Relaxed surfaces of CeRuAsN (P4/nmm)

Miller indices refer to the conventional cell with roughly a = 4.1 Å, c = 8.2 Å. A slab's termination, or an adsorbate's site, needn't be the most stable one. Unless it was free, the lattice is the bulk crystal's, which may come from another functional.

A (001) slab (4 As, 4 Ce, 4 N and 4 Ru atoms), relaxed in r2SCAN with the first 8 atoms held:
16
Lattice="4.0584 0 0 0 4.0584 0 0 0 30.4535" pbc="T T F"
Ce 3.044 3.044 6.78
N 3.044 1.015 7.671
N 1.015 3.044 7.671
Ce 1.015 1.015 8.894
As 3.044 3.044 10.475
Ru 3.044 1.015 11.779
Ru 1.015 3.044 11.779
As 1.015 1.015 13.083
Ce 3.044 3.044 14.911
N 3.044 1.015 15.959
N 1.015 3.044 15.959
Ce 1.015 1.015 17.055
As 3.044 3.044 18.8
Ru 3.044 1.015 20.091
Ru 1.015 3.044 20.091
As 1.015 1.015 21.379

A (001) slab with H added as an adsorbate (16 As, 16 Ce, 1 H, 16 N and 16 Ru atoms), relaxed in r2SCAN with the first 32 atoms held:
65
Lattice="8.1168 0 0 0 8.1168 0 0 0 30.4535" pbc="T T F"
As 1.015 1.015 6.589
As 5.073 1.015 6.589
As 1.015 5.073 6.589
As 5.073 5.073 6.589
Ru 3.044 1.015 7.878
Ru 7.102 1.015 7.878
Ru 1.015 3.044 7.878
Ru 5.073 3.044 7.878
Ru 3.044 5.073 7.878
Ru 7.102 5.073 7.878
Ru 1.015 7.102 7.878
Ru 5.073 7.102 7.878
As 3.044 3.044 9.167
As 7.102 3.044 9.167
As 3.044 7.102 9.167
As 7.102 7.102 9.167
Ce 1.015 1.015 10.936
Ce 5.073 1.015 10.936
Ce 1.015 5.073 10.936
Ce 5.073 5.073 10.936
N 3.044 1.015 12.009
N 7.102 1.015 12.009
N 1.015 3.044 12.009
N 5.073 3.044 12.009
N 3.044 5.073 12.009
N 7.102 5.073 12.009
N 1.015 7.102 12.009
N 5.073 7.102 12.009
Ce 3.044 3.044 13.083
Ce 7.102 3.044 13.083
Ce 3.044 7.102 13.083
Ce 7.102 7.102 13.083
As 1.017 1.015 14.885
As 5.069 1.015 14.881
As 1.004 5.073 14.907
As 5.078 5.073 14.905
Ru 3.044 1.015 16.188
Ru 7.099 1.015 16.167
Ru 1.011 3.04 16.193
Ru 5.073 3.039 16.188
Ru 3.042 5.073 16.189
Ru 7.1 5.073 16.216
Ru 1.011 7.106 16.193
Ru 5.073 7.107 16.188
As 3.045 3.037 17.477
As 7.097 3.02 17.486
As 3.045 7.109 17.477
As 7.097 7.126 17.486
Ce 1.056 1.015 19.033
Ce 1.024 5.073 19.017
Ce 5.028 5.073 19.022
Ce 5.054 1.015 19.113
N 7.074 5.073 20.189
N 3.034 1.015 20.279
N 5.072 3.047 20.315
N 0.996 3.067 20.29
N 3.033 5.073 20.256
N 0.996 7.079 20.29
N 5.072 7.099 20.315
N 7.143 1.015 20.513
H 7.934 1.015 21.2
Ce 3.01 3.064 21.189
Ce 7.076 3.185 21.233
Ce 7.076 6.96 21.233
Ce 3.01 7.082 21.189

A (001) slab (16 As, 16 Ce, 16 N and 16 Ru atoms), relaxed in r2SCAN with the first 32 atoms held:
64
Lattice="8.1168 0 0 0 8.1168 0 0 0 30.4535" pbc="T T F"
As 1.015 1.015 6.589
As 5.073 1.015 6.589
As 1.015 5.073 6.589
As 5.073 5.073 6.589
Ru 3.044 1.015 7.878
Ru 7.102 1.015 7.878
Ru 1.015 3.044 7.878
Ru 5.073 3.044 7.878
Ru 3.044 5.073 7.878
Ru 7.102 5.073 7.878
Ru 1.015 7.102 7.878
Ru 5.073 7.102 7.878
As 3.044 3.044 9.167
As 7.102 3.044 9.167
As 3.044 7.102 9.167
As 7.102 7.102 9.167
Ce 1.015 1.015 10.936
Ce 5.073 1.015 10.936
Ce 1.015 5.073 10.936
Ce 5.073 5.073 10.936
N 3.044 1.015 12.009
N 7.102 1.015 12.009
N 1.015 3.044 12.009
N 5.073 3.044 12.009
N 3.044 5.073 12.009
N 7.102 5.073 12.009
N 1.015 7.102 12.009
N 5.073 7.102 12.009
Ce 3.044 3.044 13.083
Ce 7.102 3.044 13.083
Ce 3.044 7.102 13.083
Ce 7.102 7.102 13.083
As 1.006 1.015 14.882
As 5.067 1.015 14.878
As 1.004 5.073 14.886
As 5.065 5.073 14.887
Ru 3.036 1.015 16.174
Ru 7.093 1.015 16.174
Ru 1.005 3.042 16.178
Ru 5.063 3.041 16.176
Ru 3.033 5.073 16.181
Ru 7.093 5.073 16.181
Ru 1.005 7.104 16.178
Ru 5.063 7.105 16.176
As 3.034 3.042 17.468
As 7.092 3.042 17.467
As 3.034 7.104 17.468
As 7.092 7.104 17.467
Ce 1.001 1.015 19.049
Ce 1 5.073 19.046
Ce 5.058 5.073 19.048
Ce 5.059 1.015 19.05
N 3.025 1.015 20.271
N 7.089 1.015 20.276
N 0.998 3.047 20.269
N 5.058 3.043 20.271
N 3.03 5.073 20.265
N 7.083 5.073 20.273
N 0.998 7.099 20.269
N 5.058 7.103 20.271
Ce 3.027 3.046 21.156
Ce 7.086 3.044 21.161
Ce 3.027 7.1 21.156
Ce 7.086 7.102 21.161

A (001) slab with CO added as an adsorbate (16 As, 1 C, 16 Ce, 16 N, 1 O and 16 Ru atoms), relaxed in r2SCAN with the first 32 atoms held:
66
Lattice="8.1168 0 0 0 8.1168 0 0 0 30.4535" pbc="T T F"
As 1.015 1.015 6.589
As 5.073 1.015 6.589
As 1.015 5.073 6.589
As 5.073 5.073 6.589
Ru 3.044 1.015 7.878
Ru 7.102 1.015 7.878
Ru 1.015 3.044 7.878
Ru 5.073 3.044 7.878
Ru 3.044 5.073 7.878
Ru 7.102 5.073 7.878
Ru 1.015 7.102 7.878
Ru 5.073 7.102 7.878
As 3.044 3.044 9.167
As 7.102 3.044 9.167
As 3.044 7.102 9.167
As 7.102 7.102 9.167
Ce 1.015 1.015 10.936
Ce 5.073 1.015 10.936
Ce 1.015 5.073 10.936
Ce 5.073 5.073 10.936
N 3.044 1.015 12.009
N 7.102 1.015 12.009
N 1.015 3.044 12.009
N 5.073 3.044 12.009
N 3.044 5.073 12.009
N 7.102 5.073 12.009
N 1.015 7.102 12.009
N 5.073 7.102 12.009
Ce 3.044 3.044 13.083
Ce 7.102 3.044 13.083
Ce 3.044 7.102 13.083
Ce 7.102 7.102 13.083
As 1.013 1.015 14.904
As 5.073 1.015 14.904
As 1.009 5.073 14.884
As 5.078 5.073 14.884
Ru 3.043 1.015 16.201
Ru 7.102 1.015 16.202
Ru 1.013 3.048 16.19
Ru 5.074 3.048 16.19
Ru 3.044 5.073 16.17
Ru 7.102 5.073 16.185
Ru 1.013 7.098 16.19
Ru 5.074 7.098 16.19
As 3.044 3.062 17.478
As 7.102 3.058 17.487
As 3.044 7.084 17.478
As 7.102 7.088 17.487
Ce 1.009 1.015 19.044
Ce 5.077 1.015 19.044
Ce 1.046 5.073 19.151
Ce 5.041 5.073 19.151
N 3.042 1.015 20.165
N 7.101 1.015 20.238
N 1.009 3.029 20.299
N 5.076 3.029 20.298
N 1.009 7.117 20.299
N 5.076 7.117 20.298
N 3.043 5.073 20.402
N 7.101 5.073 20.368
Ce 3.043 2.948 21.23
Ce 7.102 3.007 21.184
Ce 7.102 7.139 21.184
Ce 3.043 7.198 21.23
C 3.079 1.015 23.312
O 3.101 1.015 24.479

A (001) slab with CO added as an adsorbate (16 As, 1 C, 16 Ce, 16 N, 1 O and 16 Ru atoms), relaxed in r2SCAN with the first 32 atoms held:
66
Lattice="8.1168 0 0 0 8.1168 0 0 0 30.4535" pbc="T T F"
Ce 3.044 3.044 6.78
Ce 7.102 3.044 6.78
Ce 3.044 7.102 6.78
Ce 7.102 7.102 6.78
N 3.044 1.015 7.671
N 7.102 1.015 7.671
N 1.015 3.044 7.671
N 5.073 3.044 7.671
N 3.044 5.073 7.671
N 7.102 5.073 7.671
N 1.015 7.102 7.671
N 5.073 7.102 7.671
Ce 1.015 1.015 8.894
Ce 5.073 1.015 8.894
Ce 1.015 5.073 8.894
Ce 5.073 5.073 8.894
As 3.044 3.044 10.475
As 7.102 3.044 10.475
As 3.044 7.102 10.475
As 7.102 7.102 10.475
Ru 3.044 1.015 11.779
Ru 7.102 1.015 11.779
Ru 1.015 3.044 11.779
Ru 5.073 3.044 11.779
Ru 3.044 5.073 11.779
Ru 7.102 5.073 11.779
Ru 1.015 7.102 11.779
Ru 5.073 7.102 11.779
As 1.015 1.015 13.083
As 5.073 1.015 13.083
As 1.015 5.073 13.083
As 5.073 5.073 13.083
Ce 3.04 3.044 14.91
Ce 7.099 3.044 14.907
Ce 3.044 7.102 14.906
Ce 7.094 7.102 14.904
N 1.007 3.044 15.944
N 5.072 3.044 15.943
N 1.009 7.102 15.943
N 3.043 1.008 15.958
N 7.096 1.007 15.965
N 3.043 5.08 15.958
N 7.096 5.081 15.965
N 5.072 7.102 15.987
Ce 1.008 1.012 17.047
Ce 1.008 5.075 17.047
Ce 5.07 1.02 17.056
Ce 5.07 5.068 17.056
As 3.064 3.044 18.732
As 7.059 3.044 18.758
As 2.952 7.102 18.846
As 7.191 7.102 18.925
Ru 1.017 3.044 19.94
Ru 5.044 7.102 20.02
Ru 2.994 1.014 20.1
Ru 7.123 1.058 20.142
Ru 5.053 3.044 20.071
Ru 7.123 5.029 20.142
Ru 2.994 5.073 20.1
Ru 0.939 7.102 20.584
As 5.044 1.011 21.345
As 5.044 5.077 21.345
As 1.067 1.286 21.507
As 1.067 4.801 21.507
C 8.055 7.102 22.145
O 7.51 7.102 23.161

A (001) slab (16 As, 16 Ce, 16 N and 16 Ru atoms), relaxed in r2SCAN with the first 32 atoms held:
64
Lattice="8.1168 0 0 0 8.1168 0 0 0 30.4535" pbc="T T F"
Ce 3.044 3.044 6.78
Ce 7.102 3.044 6.78
Ce 3.044 7.102 6.78
Ce 7.102 7.102 6.78
N 3.044 1.015 7.671
N 7.102 1.015 7.671
N 1.015 3.044 7.671
N 5.073 3.044 7.671
N 3.044 5.073 7.671
N 7.102 5.073 7.671
N 1.015 7.102 7.671
N 5.073 7.102 7.671
Ce 1.015 1.015 8.894
Ce 5.073 1.015 8.894
Ce 1.015 5.073 8.894
Ce 5.073 5.073 8.894
As 3.044 3.044 10.475
As 7.102 3.044 10.475
As 3.044 7.102 10.475
As 7.102 7.102 10.475
Ru 3.044 1.015 11.779
Ru 7.102 1.015 11.779
Ru 1.015 3.044 11.779
Ru 5.073 3.044 11.779
Ru 3.044 5.073 11.779
Ru 7.102 5.073 11.779
Ru 1.015 7.102 11.779
Ru 5.073 7.102 11.779
As 1.015 1.015 13.083
As 5.073 1.015 13.083
As 1.015 5.073 13.083
As 5.073 5.073 13.083
Ce 3.009 3.044 14.911
Ce 7.066 3.044 14.912
Ce 3.008 7.102 14.913
Ce 7.067 7.102 14.913
N 3.009 1.015 15.958
N 7.067 1.014 15.959
N 0.979 3.044 15.957
N 5.037 3.044 15.959
N 3.009 5.073 15.958
N 7.067 5.073 15.959
N 0.979 7.102 15.959
N 5.037 7.102 15.96
Ce 0.977 1.016 17.055
Ce 5.035 1.014 17.056
Ce 0.977 5.072 17.055
Ce 5.035 5.073 17.056
As 3.008 3.044 18.798
As 7.071 3.044 18.798
As 3.008 7.102 18.799
As 7.067 7.102 18.798
Ru 3.012 1.015 20.093
Ru 7.068 1.015 20.093
Ru 0.981 3.044 20.095
Ru 5.039 3.044 20.09
Ru 3.012 5.072 20.093
Ru 7.068 5.073 20.093
Ru 0.981 7.102 20.092
Ru 5.039 7.102 20.093
As 0.981 1.012 21.385
As 5.04 1.015 21.383
As 0.981 5.076 21.385
As 5.04 5.072 21.383

A (001) slab (2 As, 2 Ce, 2 N and 2 Ru atoms), relaxed in RPBE with the first 2 atoms held:
8
Lattice="4.0993 0 0 0 4.0993 0 0 0 22.2278" pbc="T T F"
Ce 1.025 1.025 9.948
As 3.075 3.075 11.775
Ce 3.075 3.075 7.842
N 3.075 1.025 8.74
N 1.025 3.075 8.74
Ru 3.075 1.025 13.059
Ru 1.025 3.075 13.059
As 1.025 1.025 14.383

A (001) slab (2 As, 2 Ce, 2 N and 2 Ru atoms), relaxed in RPBE with the first 4 atoms held:
8
Lattice="4.0993 0 0 0 4.0993 0 0 0 22.2278" pbc="T T F"
Ce 3.075 3.075 6.592
N 3.075 1.025 7.49
N 1.025 3.075 7.49
Ce 1.025 1.025 8.698
As 3.075 3.075 10.287
Ru 3.075 1.025 11.593
Ru 1.025 3.075 11.593
As 1.025 1.025 12.915

A (001) slab (2 As, 2 Ce, 2 N and 2 Ru atoms), relaxed in RPBE with the first 4 atoms held:
8
Lattice="4.0993 0 0 0 4.0993 0 0 0 22.2278" pbc="T T F"
As 1.025 1.025 6.595
Ru 3.075 1.025 7.919
Ru 1.025 3.075 7.919
As 3.075 3.075 9.203
Ce 1.025 1.025 10.762
N 3.075 1.025 12.016
N 1.025 3.075 12.016
Ce 3.075 3.075 12.873

A (001) slab with H added as an adsorbate (4 As, 4 Ce, 1 H, 4 N and 4 Ru atoms), relaxed in RPBE with the first 8 atoms held:
17
Lattice="4.0993 4.0993 0 -4.0993 4.0993 0 0 0 22.2278" pbc="T T F"
Ce -1.025 3.075 6.592
Ce 3.075 3.075 6.592
N -1.025 1.025 7.49
N -3.075 3.075 7.49
N 1.025 3.075 7.49
N -1.025 5.124 7.49
Ce 1.025 1.025 8.698
Ce 1.025 5.124 8.698
As -1.018 3.068 10.273
As 3.034 3.115 10.312
Ru -1.032 5.148 11.551
Ru 1.001 7.181 11.551
Ru -1.038 1.061 11.715
Ru 0.988 3.088 11.715
H -0.448 2.498 12.623
As -2.982 5.031 12.977
As 0.971 5.178 12.972

A (001) slab with H added as an adsorbate (4 As, 4 Ce, 1 H, 4 N and 4 Ru atoms), relaxed in RPBE with the first 8 atoms held:
17
Lattice="4.0993 4.0993 0 -4.0993 4.0993 0 0 0 22.2278" pbc="T T F"
As 1.025 1.025 6.595
As 1.025 5.124 6.595
Ru -1.025 1.025 7.919
Ru -3.075 3.075 7.919
Ru 1.025 3.075 7.919
Ru -1.025 5.124 7.919
As -1.025 3.075 9.203
As 3.075 3.075 9.203
Ce -3.064 5.124 10.657
Ce 1.019 5.124 10.751
N -1.066 5.124 11.911
N 1.01 3.11 12.039
N 1.01 7.138 12.039
N -0.977 1.025 12.185
H -0.144 1.025 12.833
Ce -1.085 3.194 12.929
Ce -1.085 7.054 12.929

A (001) slab with S added as an adsorbate (16 As, 16 Ce, 16 N, 16 Ru and 1 S atoms), relaxed in r2SCAN with the first 32 atoms held:
65
Lattice="8.1168 0 0 0 8.1168 0 0 0 30.4535" pbc="T T F"
As 1.015 1.015 6.589
As 5.073 1.015 6.589
As 1.015 5.073 6.589
As 5.073 5.073 6.589
Ru 3.044 1.015 7.878
Ru 7.102 1.015 7.878
Ru 1.015 3.044 7.878
Ru 5.073 3.044 7.878
Ru 3.044 5.073 7.878
Ru 7.102 5.073 7.878
Ru 1.015 7.102 7.878
Ru 5.073 7.102 7.878
As 3.044 3.044 9.167
As 7.102 3.044 9.167
As 3.044 7.102 9.167
As 7.102 7.102 9.167
Ce 1.015 1.015 10.936
Ce 5.073 1.015 10.936
Ce 1.015 5.073 10.936
Ce 5.073 5.073 10.936
N 3.044 1.015 12.009
N 7.102 1.015 12.009
N 1.015 3.044 12.009
N 5.073 3.044 12.009
N 3.044 5.073 12.009
N 7.102 5.073 12.009
N 1.015 7.102 12.009
N 5.073 7.102 12.009
Ce 3.044 3.044 13.083
Ce 7.102 3.044 13.083
Ce 3.044 7.102 13.083
Ce 7.102 7.102 13.083
As 1.018 1.007 14.92
As 5.074 1.031 14.889
As 1.046 5.083 14.912
As 5.043 5.078 14.879
Ru 7.098 5.087 16.132
Ru 3.051 1.014 16.19
Ru 7.101 1.021 16.22
Ru 1.03 3.048 16.196
Ru 5.068 3.056 16.19
Ru 3.052 5.074 16.245
Ru 1.019 7.103 16.231
Ru 5.064 7.107 16.155
As 3.059 3.032 17.519
As 7.102 3.111 17.456
As 3.079 7.108 17.518
As 7.056 7.06 17.475
Ce 0.906 0.978 18.814
Ce 5.195 1.133 18.869
Ce 1.01 5.068 19.108
Ce 4.991 5.104 19.31
N 7.113 1.041 20.04
N 1.052 2.957 20.115
N 1.015 7.125 20.166
N 5.107 3.094 20.276
N 7.073 5.151 20.497
N 2.983 4.996 20.572
N 4.78 7.559 20.642
N 3.953 0.556 20.812
Ce 3.025 2.774 21.131
Ce 7.221 2.962 21.174
Ce 7.168 7.305 21.224
Ce 2.678 7.001 21.559
S 0.908 0.924 22.776

A (001) slab (16 As, 16 Ce, 16 N and 16 Ru atoms), relaxed in r2SCAN with the first 32 atoms held:
64
Lattice="8.1168 0 0 0 8.1168 0 0 0 30.4535" pbc="T T F"
As 1.015 1.015 6.589
As 5.073 1.015 6.589
As 1.015 5.073 6.589
As 5.073 5.073 6.589
Ru 3.044 1.015 7.878
Ru 7.102 1.015 7.878
Ru 1.015 3.044 7.878
Ru 5.073 3.044 7.878
Ru 3.044 5.073 7.878
Ru 7.102 5.073 7.878
Ru 1.015 7.102 7.878
Ru 5.073 7.102 7.878
As 3.044 3.044 9.167
As 7.102 3.044 9.167
As 3.044 7.102 9.167
As 7.102 7.102 9.167
Ce 1.015 1.015 10.936
Ce 5.073 1.015 10.936
Ce 1.015 5.073 10.936
Ce 5.073 5.073 10.936
N 3.044 1.015 12.009
N 7.102 1.015 12.009
N 1.015 3.044 12.009
N 5.073 3.044 12.009
N 3.044 5.073 12.009
N 7.102 5.073 12.009
N 1.015 7.102 12.009
N 5.073 7.102 12.009
Ce 3.044 3.044 13.083
Ce 7.102 3.044 13.083
Ce 3.044 7.102 13.083
Ce 7.102 7.102 13.083
As 1.013 0.994 14.898
As 5.081 1.023 14.884
As 1.033 5.092 14.917
As 5.052 5.073 14.899
Ru 3.047 1.008 16.164
Ru 7.104 1.012 16.206
Ru 1.026 3.042 16.167
Ru 5.07 3.047 16.206
Ru 3.046 5.074 16.245
Ru 7.099 5.086 16.167
Ru 1.015 7.105 16.245
Ru 5.065 7.107 16.164
As 3.028 3.006 17.492
As 7.129 3.072 17.453
As 3.068 7.128 17.515
As 7.063 7.088 17.493
Ce 5.178 1.122 18.874
Ce 0.937 0.963 18.972
Ce 5.02 4.996 18.969
Ce 1.014 5.074 19.052
N 7.129 1.049 20.149
N 5.104 3.073 20.144
N 1.067 2.957 20.268
N 3.058 5.042 20.341
N 7.013 5.127 20.269
N 0.983 7.118 20.343
N 3.743 0.672 20.799
N 4.727 7.806 20.799
Ce 3.109 2.922 21.121
Ce 7.125 3.069 21.128
Ce 6.978 7.168 21.121
Ce 2.775 6.833 21.527

A (102) slab (8 As, 8 Ce, 8 N and 8 Ru atoms), relaxed in r2SCAN:
32
Lattice="4.0584 0 0 0 11.6312 0 0 0 25.7538" pbc="T T F"
Ru 1.015 9.606 7.844
N 1.015 3.716 7.996
As 1.015 7.266 8.313
As 3.044 10.537 8.589
Ce 1.015 1.563 8.653
Ce 3.044 4.432 8.65
Ru 3.044 8.212 9.245
N 3.044 2.315 9.317
Ru 1.015 6.694 10.658
N 1.015 0.897 10.771
As 1.015 4.345 11.255
Ce 1.015 10.303 11.382
Ce 3.044 1.629 11.577
As 3.044 7.624 11.573
Ru 3.044 5.271 12.14
N 3.044 11.081 12.165
Ru 1.015 3.831 13.614
N 1.015 9.652 13.589
As 1.015 1.478 14.181
Ce 1.015 7.473 14.176
Ce 3.044 10.43 14.372
As 3.044 4.757 14.499
N 3.044 8.205 14.983
Ru 3.044 2.407 15.096
N 1.015 6.786 16.437
Ru 1.015 0.89 16.509
Ce 1.015 4.669 17.104
Ce 3.044 7.539 17.101
As 1.015 10.196 17.165
As 3.044 1.836 17.441
N 3.044 5.386 17.757
Ru 3.044 11.127 17.909

A (213) slab (14 As, 14 Ce, 14 N and 14 Ru atoms), relaxed in r2SCAN:
56
Lattice="9.0748 0 0 -1.815 9.9524 0 0 0 25.7999" pbc="T T F"
As 3.207 5.807 7.983
Ru 5.192 4.397 8.115
Ce 5.664 7.867 8.121
N 4.031 9.181 8.097
As 0.262 3.301 8.604
Ru 7.53 4.76 8.775
N 6.603 9.583 8.761
Ce 6.809 1.169 8.935
Ru 1.346 5.224 9.376
Ce 2.277 8.869 9.428
As -0.484 6.842 9.464
N 2.422 0.258 9.585
Ru 4.056 5.736 10.193
N 5.02 0.787 10.256
Ce 3.168 2.171 10.427
As 5.846 4.104 10.375
Ce -1.286 9.805 10.684
N 7.734 1.266 10.967
Ru 6.795 6.239 11.005
As 4.965 7.811 11.088
N 1.365 1.757 11.729
As 2.223 5.113 11.657
Ru 0.433 6.712 11.721
Ce -0.439 3.133 11.938
Ce 5.922 0.843 12.35
N 4.072 2.227 12.524
Ru 3.153 7.174 12.511
As 1.352 8.778 12.577
As 7.723 6.117 13.223
N 6.818 2.715 13.276
Ru 5.922 7.72 13.289
Ce 4.968 4.099 13.45
Ce 2.254 1.809 13.862
N 0.45 3.185 14.071
Ru -0.433 8.182 14.079
As 6.852 9.781 14.143
As 4.11 7.083 14.712
N 3.156 3.676 14.833
Ru 2.28 8.655 14.795
Ce 1.286 5.089 15.115
As 5.043 0.838 15.425
Ce 7.722 2.771 15.373
N 5.87 4.155 15.544
Ru 5.019 9.159 15.607
N -0.607 4.684 16.215
As 0.484 8.052 16.336
Ce 6.798 6.025 16.372
Ru -1.346 9.671 16.424
Ce 4.081 3.773 16.865
Ru 3.36 0.182 17.025
N 2.471 5.311 17.038
As 1.553 1.641 17.196
Ru 5.698 0.545 17.685
N 5.044 5.713 17.703
Ce 3.411 7.027 17.679
As 5.868 9.087 17.817

A (101) slab (6 As, 6 Ce, 6 N and 6 Ru atoms), relaxed in r2SCAN:
24
Lattice="4.0584 0 0 0 9.2668 0 0 0 25.8432" pbc="T T F"
As 1.015 5.95 7.787
Ru 3.044 6.957 8.396
N 1.015 2.466 8.515
Ce 3.044 3.338 8.907
Ce 1.015 0.579 9.739
N 3.044 1.518 10.179
Ru 1.015 6.128 10.164
As 3.044 7.323 10.755
As 1.015 4.078 11.455
N 1.015 0.641 12.012
Ru 3.044 5.25 11.993
Ce 3.044 1.612 12.511
Ce 1.015 8.035 13.333
Ru 1.015 4.397 13.85
N 3.044 9.006 13.832
As 3.044 5.569 14.388
As 1.015 2.324 15.089
Ru 3.044 3.518 15.679
N 1.015 8.129 15.664
Ce 3.044 9.068 16.104
Ce 1.015 6.309 16.936
N 3.044 7.181 17.328
Ru 1.015 2.689 17.448
As 3.044 3.697 18.056

A (106) slab (16 As, 16 Ce, 16 N and 16 Ru atoms), relaxed in r2SCAN with the first 29 atoms held:
64
Lattice="4.0584 0 0 0 25.7359 0 0 0 28.9958" pbc="T T F"
As 3.044 22.135 12.228
N 1.015 5.005 12.308
Ru 1.015 17.873 12.308
N 3.044 3.085 12.965
As 1.015 11.691 13.045
Ru 3.044 15.953 12.965
Ce 3.044 5.353 13.324
Ce 1.015 24.634 13.263
As 3.044 18.295 13.542
N 1.015 1.165 13.622
Ru 1.015 14.033 13.622
Ru 3.044 12.113 14.279
N 3.044 24.981 14.279
As 1.015 7.851 14.359
Ce 3.044 1.513 14.637
Ce 1.015 20.794 14.577
Ru 1.015 10.193 14.935
As 3.044 14.455 14.855
N 1.015 23.061 14.935
Ru 3.044 8.273 15.592
N 3.044 21.141 15.592
As 1.015 4.011 15.672
Ce 1.015 16.954 15.89
Ce 3.044 23.409 15.951
Ru 1.015 6.353 16.249
As 3.044 10.615 16.169
N 1.015 19.221 16.249
Ru 3.044 4.433 16.906
N 3.044 17.301 16.906
As 1.015 1.45 7.937
Ru 1.015 3.766 8.412
Ru 3.044 1.907 9.16
As 1.015 23.279 9.17
As 3.044 4.284 9.491
Ru 1.015 25.621 9.733
As 1.015 19.39 10.444
Ru 3.044 23.683 10.39
Ce 1.015 6.562 10.704
As 3.044 0.283 10.952
Ru 1.015 21.728 11.01
N 1.015 8.781 11.106
N 3.044 6.951 11.656
As 1.015 15.539 11.743
Ru 3.044 19.802 11.673
Ce 1.015 2.713 11.926
Ce 3.044 9.145 11.998
Ce 1.015 13.043 17.024
Ce 3.044 19.523 17.128
As 1.015 25.721 17.06
Ru 1.015 2.395 17.457
As 3.044 6.773 17.467
N 1.015 15.372 17.624
Ru 3.044 0.511 18.13
N 3.044 13.418 18.198
Ce 1.015 9.133 18.339
Ce 3.044 15.609 18.453
As 3.044 2.817 18.713
N 1.015 11.461 18.815
N 3.044 9.519 19.515
Ce 1.015 5.247 19.563
Ce 3.044 11.723 19.656
N 1.015 7.52 20.085
N 3.044 5.627 20.561
Ce 3.044 7.723 20.925

A (203) slab (14 As, 14 Ce, 14 N and 14 Ru atoms), relaxed in r2SCAN:
56
Lattice="4.0584 0 0 0 20.636 0 0 0 27.0487" pbc="T T F"
As 1.015 5.191 7.881
N 1.015 1.656 8.027
Ce 3.044 2.454 8.576
Ru 1.015 16.576 8.637
Ru 3.044 6.069 8.658
Ce 1.015 20.244 8.969
As 3.044 17.596 9.263
As 1.015 14.313 9.406
N 3.044 0.443 9.524
N 1.015 10.703 9.562
Ce 3.044 11.49 10.094
Ru 3.044 15.374 10.207
Ru 1.015 4.933 10.255
Ce 1.015 8.635 10.449
As 3.044 6 11.043
N 3.044 9.486 11.043
As 1.015 2.703 11.198
N 1.015 19.871 11.156
Ru 1.015 14.051 11.805
Ce 3.044 0.073 11.858
Ru 3.044 3.758 11.937
Ce 1.015 17.748 12.05
As 3.044 15.097 12.59
N 1.015 8.3 12.702
As 1.015 11.796 12.698
N 3.044 18.626 12.727
Ce 3.044 9.163 13.356
Ru 3.044 12.837 13.447
Ru 1.015 2.553 13.602
Ce 1.015 6.227 13.693
N 3.044 7.09 14.347
N 1.015 17.4 14.322
As 3.044 3.594 14.351
As 1.015 0.293 14.459
Ce 3.044 18.278 14.999
Ru 1.015 11.632 15.112
Ru 3.044 1.34 15.244
Ce 1.015 15.318 15.191
As 3.044 12.688 15.851
N 3.044 16.155 15.892
N 1.015 5.904 16.005
As 1.015 9.391 16.006
Ce 3.044 6.755 16.6
Ru 1.015 0.016 16.842
Ru 3.044 10.457 16.793
Ce 1.015 3.9 16.954
N 3.044 4.687 17.487
N 1.015 14.947 17.525
As 3.044 1.077 17.643
As 1.015 18.43 17.786
Ce 3.044 15.782 18.08
Ru 1.015 9.321 18.39
Ru 3.044 19.45 18.411
Ce 1.015 12.936 18.472
N 3.044 13.734 19.021
As 3.044 10.2 19.167

A (103) slab (10 As, 10 Ce, 10 N and 10 Ru atoms), relaxed in r2SCAN with the first 13 atoms held:
40
Lattice="4.0584 0 0 0 14.7525 0 0 0 27.0389" pbc="T T F"
Ce 1.015 12.312 11.488
Ce 3.044 0.446 12.114
As 1.015 3.131 12.443
Ru 1.015 5.542 12.374
N 3.044 12.918 12.374
As 3.044 6.278 13.45
Ru 3.044 3.867 13.519
N 1.015 11.243 13.519
Ce 1.015 8.963 13.78
Ce 3.044 11.85 14.405
Ru 1.015 2.192 14.665
N 3.044 9.569 14.665
As 1.015 14.534 14.735
Ru 1.015 12.35 7.865
As 1.015 9.99 8
As 3.044 13.135 8.761
N 1.015 3.183 9.069
Ru 3.044 10.748 9.068
Ce 1.015 0.944 9.267
Ce 3.044 3.773 9.841
N 3.044 1.559 10.075
As 1.015 6.512 10.139
Ru 1.015 8.932 10.129
Ru 3.044 7.217 11.239
As 3.044 9.63 11.211
N 1.015 14.632 11.228
As 3.044 2.929 15.728
Ru 3.044 0.496 15.821
N 1.015 7.887 15.851
Ce 1.015 5.639 16.014
Ce 3.044 8.571 16.626
Ru 1.015 13.463 16.896
N 3.044 6.242 17.069
As 1.015 11.042 17.126
Ru 3.044 11.821 18.036
As 3.044 14.202 17.997
Ce 1.015 2.101 18.149
N 1.015 4.419 18.073
Ce 3.044 4.848 18.824
N 3.044 2.702 19.002

A (114) slab (14 As, 14 Ce, 14 N and 14 Ru atoms), relaxed in r2SCAN:
56
Lattice="5.7394 0 0 0 14.1833 0 0 0 26.1183" pbc="T T F"
As 0 3.126 7.764
Ru 1.577 4.994 8.119
Ru 4.163 4.994 8.119
As 0 6.745 8.055
Ce 0 10.214 8.091
N 1.322 12.013 8.152
N 4.418 12.013 8.152
Ce 0 13.61 8.355
As 2.87 0.705 9.407
Ru 1.427 2.63 9.642
Ru 4.312 2.63 9.642
Ce 2.87 7.809 9.724
N 1.438 9.629 9.662
N 4.302 9.629 9.662
Ce 2.87 11.493 9.701
As 2.87 4.517 10.08
As 0 12.502 11.188
Ru 1.442 0.253 11.316
Ru 4.297 0.253 11.316
Ce 0 5.531 11.336
N 1.428 7.353 11.395
N 4.311 7.353 11.395
Ce 0 9.118 11.439
As 0 2.186 11.534
As 2.87 10.176 12.895
Ce 2.87 3.24 12.991
N 1.426 5.017 13.059
N 4.314 5.017 13.059
Ce 2.87 6.795 13.127
Ru 1.448 12.109 13.059
Ru 4.291 12.109 13.059
As 2.87 14.042 13.223
As 0 7.848 14.585
Ce 0 0.916 14.679
N 1.428 2.681 14.723
N 4.311 2.681 14.723
Ce 0 4.504 14.782
Ru 1.442 9.781 14.803
Ru 4.297 9.781 14.803
As 0 11.716 14.93
As 2.87 5.518 16.039
Ce 2.87 2.225 16.394
Ce 2.87 12.725 16.418
N 1.438 0.405 16.457
N 4.302 0.405 16.457
Ru 1.427 7.405 16.476
Ru 4.312 7.405 16.476
As 2.87 9.33 16.711
Ce 0 10.608 17.764
Ru 1.577 5.041 17.999
Ru 4.163 5.041 17.999
N 1.322 12.205 17.966
N 4.418 12.205 17.966
Ce 0 14.004 18.028
As 0 3.29 18.063
As 0 6.909 18.354
